Relaxed structures: ScRu3Sn2

Films of ScRu3Sn2 with (10-10) faces were cut to different thicknesses. Each has the bulk's composition, and bare surfaces. Indices refer to the conventional cell of the ordered crystal (P-3m1). On the cubic axes of the simpler crystal in which Sc and Sn aren't told apart, (10-10) is of the type {211}. The in-plane lattice was held at the bulk's, and all atoms relaxed.

ScRu3Sn2 (P-3m1), relaxed in PBEsol:
{"group": "P-3m1", "cell": {"a": 4.493, "c": 10.983}, "sites": [["Ru", "2c", 0, 0, 0.2555], ["Ru", "2d", "1/3", "2/3", 0.4232], ["Ru", "2d", "1/3", "2/3", 0.9188], ["Sc", "2d", "1/3", "2/3", 0.1667], ["Sn", "1a", 0, 0, 0], ["Sn", "1b", 0, 0, 0.5], ["Sn", "2d", "1/3", "2/3", 0.6758]]}

The (10-10) surface of ScRu3Sn2 (P-3m1), 3.9 Å film, relaxed in r2SCAN:
12
Lattice="4.5154 0 0 0 11.0435 0 0 0 15.5939" pbc="T T F"
Sc 0 2.505 5.585
Sn 0 7.307 6.244
Ru 0 4.46 6.788
Ru 2.258 2.749 7.532
Sn 2.258 0 7.797
Ru 0 1.542 7.788
Sn 2.258 5.522 7.797
Ru 0 9.501 7.806
Ru 2.258 8.294 8.062
Ru 0 6.583 8.806
Sn 0 3.736 9.349
Sc 0 8.539 10.009

The (10-10) surface of ScRu3Sn2 (P-3m1), 3.9 Å film, relaxed in PBEsol:
12
Lattice="4.4926 0 0 0 10.9834 0 0 0 15.5939" pbc="T T F"
Sc 0 2.469 5.6
Sn 0 7.285 6.249
Ru 0 4.424 6.8
Ru 2.246 2.752 7.538
Sn 2.246 0 7.797
Ru 0 1.515 7.784
Sn 2.246 5.492 7.797
Ru 0 9.469 7.81
Ru 2.246 8.232 8.056
Ru 0 6.559 8.794
Sn 0 3.699 9.345
Sc 0 8.514 9.993

The (10-10) surface of ScRu3Sn2 (P-3m1), 7.8 Å film, relaxed in r2SCAN:
24
Lattice="4.5154 0 0 0 11.0435 0 0 0 19.4847" pbc="T T F"
Sn 0 7.375 6.445
Sc 0 1.836 6.585
Ru 0 4.614 6.729
Ru 0 10.009 6.714
Sn 2.258 0.002 7.736
Sn 2.258 5.523 7.7
Ru 2.258 8.258 7.745
Ru 2.258 2.798 7.773
Ru 0 0.912 9.066
Ru 0 6.381 9.115
Sc 0 9.193 9.119
Sn 0 3.607 9.182
Sn 2.258 7.437 10.303
Sc 2.258 1.851 10.366
Ru 2.258 4.662 10.37
Ru 2.258 10.132 10.419
Ru 0 2.786 11.74
Ru 0 8.246 11.711
Sn 0 11.041 11.749
Sn 0 5.52 11.785
Ru 2.258 1.034 12.771
Ru 2.258 6.43 12.756
Sc 2.258 9.208 12.9
Sn 2.258 3.669 13.04

The (10-10) surface of ScRu3Sn2 (P-3m1), 7.8 Å film, relaxed in PBEsol:
24
Lattice="4.4926 0 0 0 10.9834 0 0 0 19.4847" pbc="T T F"
Sn 0 7.324 6.454
Sc 0 1.818 6.589
Ru 0 9.949 6.741
Ru 0 4.555 6.754
Sn 2.246 0.005 7.744
Sn 2.246 5.496 7.696
Ru 2.246 8.216 7.75
Ru 2.246 2.782 7.782
Ru 0 0.899 9.066
Ru 0 6.34 9.117
Sc 0 9.135 9.123
Sn 0 3.578 9.194
Sn 2.246 7.406 10.291
Sc 2.246 1.849 10.362
Ru 2.246 4.643 10.368
Ru 2.246 10.084 10.418
Ru 0 2.768 11.735
Ru 0 8.201 11.703
Sn 0 10.978 11.741
Sn 0 5.488 11.789
Ru 2.246 1.034 12.744
Ru 2.246 6.429 12.731
Sc 2.246 9.165 12.895
Sn 2.246 3.659 13.03

The (10-10) surface of ScRu3Sn2 (P-3m1), 11.7 Å film, relaxed in r2SCAN:
36
Lattice="4.5154 0 0 0 11.0435 0 0 0 23.3755" pbc="T T F"
Sn 0 7.379 6.458
Sc 0 1.824 6.56
Ru 0 4.618 6.71
Ru 0 10.019 6.7
Sn 2.258 0.011 7.731
Sn 2.258 5.529 7.716
Ru 2.258 8.271 7.742
Ru 2.258 2.8 7.755
Ru 0 0.924 9.06
Sn 0 3.599 9.133
Ru 0 6.392 9.121
Sc 0 9.198 9.102
Sc 2.258 1.843 10.372
Ru 2.258 4.68 10.402
Sn 2.258 7.458 10.352
Ru 2.258 10.153 10.387
Sn 0 0 11.688
Ru 0 2.814 11.69
Sn 0 5.522 11.688
Ru 0 8.23 11.686
Ru 2.258 0.891 12.988
Sn 2.258 3.585 13.024
Ru 2.258 6.363 12.973
Sc 2.258 9.201 13.003
Sn 0 7.444 14.243
Sc 0 1.846 14.274
Ru 0 4.651 14.255
Ru 0 10.12 14.315
Ru 2.258 2.772 15.634
Ru 2.258 8.244 15.621
Sn 2.258 11.032 15.645
Sn 2.258 5.514 15.659
Ru 0 1.025 16.676
Ru 0 6.425 16.665
Sc 0 9.22 16.815
Sn 0 3.665 16.917

The (10-10) surface of ScRu3Sn2 (P-3m1), 11.7 Å film, relaxed in PBEsol:
36
Lattice="4.4926 0 0 0 10.9834 0 0 0 23.3755" pbc="T T F"
Sn 0 7.332 6.476
Sc 0 1.806 6.574
Ru 0 4.566 6.741
Ru 0 9.964 6.738
Sn 2.246 0.017 7.747
Sn 2.246 5.504 7.722
Ru 2.246 2.787 7.771
Ru 2.246 8.23 7.757
Ru 0 0.912 9.072
Ru 0 6.352 9.132
Sc 0 9.14 9.114
Sn 0 3.571 9.152
Sc 2.246 1.832 10.379
Ru 2.246 4.653 10.41
Sn 2.246 7.42 10.355
Ru 2.246 10.104 10.393
Sn 0 0 11.688
Ru 0 2.792 11.693
Sn 0 5.492 11.688
Ru 0 8.191 11.682
Ru 2.246 0.88 12.982
Sn 2.246 3.563 13.02
Ru 2.246 6.33 12.965
Sc 2.246 9.151 12.997
Ru 0 4.631 14.243
Sn 0 7.412 14.223
Sc 0 1.844 14.262
Ru 0 10.071 14.303
Ru 2.246 2.753 15.619
Ru 2.246 8.197 15.605
Sn 2.246 10.967 15.628
Sn 2.246 5.479 15.654
Ru 0 1.019 16.638
Ru 0 6.418 16.634
Sc 0 9.178 16.802
Sn 0 3.651 16.9
